Relaxed crystal structures

Zr3IrS (Cmcm), relaxed in r2SCAN:
{"group": "Cmcm", "cell": {"a": 3.52, "b": 11.934, "c": 9.412}, "sites": [["Zr", "4c", 0, 0.0744, 0.25], ["Zr", "8f", 0, 0.3502, 0.0728], ["Ir", "4c", 0, 0.7457, 0.25], ["S", "4a", 0, 0, 0]]}

Y2Zr5Ir3 (Cmc21), relaxed in r2SCAN:
{"group": "Cmc2_1", "cell": {"a": 4.566, "b": 27.439, "c": 6.993}, "sites": [["Y", "4a", 0, 0.0225, 0], ["Y", "4a", 0, 0.3272, 0.0049], ["Zr", "4a", 0, 0.0973, 0.6374], ["Zr", "4a", 0, 0.2036, 0.2185], ["Zr", "4a", 0, 0.209, 0.7964], ["Zr", "4a", 0, 0.3728, 0.4902], ["Zr", "4a", 0, 0.4469, 0.844], ["Ir", "4a", 0, 0.1036, 0.2475], ["Ir", "4a", 0, 0.2724, 0.5104], ["Ir", "4a", 0, 0.4515, 0.225]]}

Zr3Ir2Zn (Pmma), relaxed in r2SCAN:
{"group": "Pmma", "cell": {"a": 14.106, "b": 3.093, "c": 4.967}, "sites": [["Zr", "2e", 0.25, 0, 0.2333], ["Zr", "4i", 0.0747, 0, 0.7838], ["Ir", "4j", 0.0915, 0.5, 0.321], ["Zn", "2f", 0.25, 0.5, 0.7136]]}

Zr2IrCu (Pmc21), relaxed in r2SCAN:
{"group": "Pmc2_1", "cell": {"a": 4.282, "b": 5.38, "c": 6.299}, "sites": [["Zr", "2a", 0, 0.1246, 0], ["Zr", "2b", 0.5, 0.4018, 0.3525], ["Ir", "2a", 0, 0.3856, 0.6321], ["Cu", "2b", 0.5, 0.091, 0.7147]]}

Zr10Ir3Pt3 (P-62m), relaxed in r2SCAN:
{"group": "P-62m", "cell": {"a": 8.156, "c": 5.441}, "sites": [["Zr", "3f", 0.2431, 0, 0], ["Zr", "3g", 0.7549, 0, 0.5], ["Zr", "4h", "1/3", "2/3", 0.2466], ["Ir", "3f", 0.6049, 0, 0], ["Pt", "3g", 0.3979, 0, 0.5]]}

Zr5OsIr2 (Amm2), relaxed in r2SCAN:
{"group": "Amm2", "cell": {"a": 5.595, "b": 13.869, "c": 7.962}, "sites": [["Zr", "2a", 0, 0, 0], ["Zr", "2b", 0.5, 0, 0.4842], ["Zr", "4d", 0, 0.1221, 0.3591], ["Zr", "4e", 0.5, 0.1206, 0.1213], ["Zr", "8f", 0.2494, 0.1673, 0.7416], ["Os", "4d", 0, 0.2003, 0.0413], ["Ir", "2a", 0, 0, 0.6406], ["Ir", "2b", 0.5, 0, 0.8423], ["Ir", "4e", 0.5, 0.1994, 0.4419]]}

ZrIrAl (Amm2), relaxed in r2SCAN:
{"group": "Amm2", "cell": {"a": 8.22, "b": 5.362, "c": 9.195}, "sites": [["Zr", "4c", 0.1773, 0, 0], ["Zr", "4c", 0.2905, 0, 0.3359], ["Ir", "2a", 0, 0, 0.5046], ["Ir", "2b", 0.5, 0, 0.8411], ["Ir", "4d", 0, 0.2471, 0.255], ["Al", "4c", 0.2454, 0, 0.6769], ["Al", "4e", 0.5, 0.2422, 0.0838]]}
